Relaxed structures: Cr(110) on ZrO2-ended BaZrO3(001) (cubic perovskite structure)

The metal film is strained to fit the substrate, and the learned potential PET-MAD placed it. DFT then relaxed the substrate's upper half and the film's two nearest planes, with the rest of the film rigid.

The substrate's slab alone (8 Ba, 24 O and 8 Zr atoms), relaxed in r2SCAN+rVV10:
40
Lattice="4.1933 4.1933 0 -8.3866 8.3866 0 0 0 25.7282" pbc="T T F"
O -2.095 2.1 5.5
O 2.098 2.1 5.5
O -6.288 6.293 5.5
O -2.095 6.293 5.5
Ba -0.001 4.19 5.616
Ba -4.195 8.383 5.616
Ba -0.001 8.383 5.616
Ba -4.195 12.576 5.616
Zr -2.097 2.097 7.541
O 0 2.097 7.541
Zr 2.097 2.097 7.541
O -2.097 4.193 7.541
O 2.097 4.193 7.541
Zr -6.29 6.29 7.541
O -4.193 6.29 7.541
Zr -2.097 6.29 7.541
O 0 6.29 7.541
O -6.29 8.387 7.541
O -2.097 8.387 7.541
O -4.193 10.483 7.541
O 2.096 2.096 9.697
O -2.098 6.289 9.697
O 2.096 6.289 9.697
O -2.098 10.482 9.697
Ba 0 4.193 9.779
Ba 4.193 4.193 9.779
Ba -4.194 8.386 9.779
Ba 0 8.386 9.779
O -0.001 2.095 11.703
Zr 2.096 2.095 11.671
O -2.098 4.192 11.702
O 2.095 4.192 11.702
O -4.194 6.288 11.703
Zr -2.098 6.288 11.671
O -0.001 6.288 11.703
Zr 2.096 6.288 11.671
O -6.292 8.385 11.702
O -2.098 8.385 11.702
O -4.194 10.482 11.703
Zr -2.098 10.482 11.671

The strained film alone (48 Cr atoms), relaxed in r2SCAN+rVV10:
48
Lattice="4.1933 4.1933 0 -8.3866 8.3866 0 0 0 25.7282" pbc="T T F"
Cr -0.2 2.273 13.85
Cr 1.896 4.37 13.85
Cr -0.55 4.72 13.85
Cr -2.996 5.069 13.85
Cr 1.547 6.816 13.85
Cr -0.899 7.166 13.85
Cr -3.345 7.515 13.85
Cr -5.791 7.865 13.85
Cr -1.249 9.612 13.85
Cr -3.695 9.961 13.85
Cr -6.141 10.311 13.85
Cr -4.044 12.407 13.85
Cr 0.848 3.322 15.961
Cr -1.598 3.671 15.961
Cr 2.945 5.419 15.961
Cr 0.498 5.768 15.961
Cr -1.948 6.118 15.961
Cr -4.394 6.467 15.961
Cr 0.149 8.214 15.961
Cr -2.297 8.564 15.961
Cr -4.743 8.913 15.961
Cr -7.189 9.263 15.961
Cr -2.647 11.01 15.961
Cr -5.093 11.359 15.961
Cr -0.2 2.274 18.078
Cr 1.896 4.37 18.078
Cr -0.55 4.72 18.078
Cr -2.996 5.069 18.078
Cr 1.547 6.816 18.078
Cr -0.899 7.166 18.078
Cr -3.345 7.515 18.078
Cr -5.792 7.865 18.078
Cr -1.249 9.612 18.078
Cr -3.695 9.961 18.078
Cr -6.141 10.311 18.078
Cr -4.044 12.407 18.078
Cr 0.848 3.322 20.161
Cr -1.598 3.671 20.161
Cr 2.945 5.419 20.161
Cr 0.498 5.768 20.161
Cr -1.948 6.117 20.161
Cr -4.394 6.467 20.161
Cr 0.149 8.214 20.161
Cr -2.297 8.564 20.161
Cr -4.743 8.913 20.161
Cr -7.189 9.262 20.161
Cr -2.647 11.01 20.161
Cr -5.093 11.359 20.161
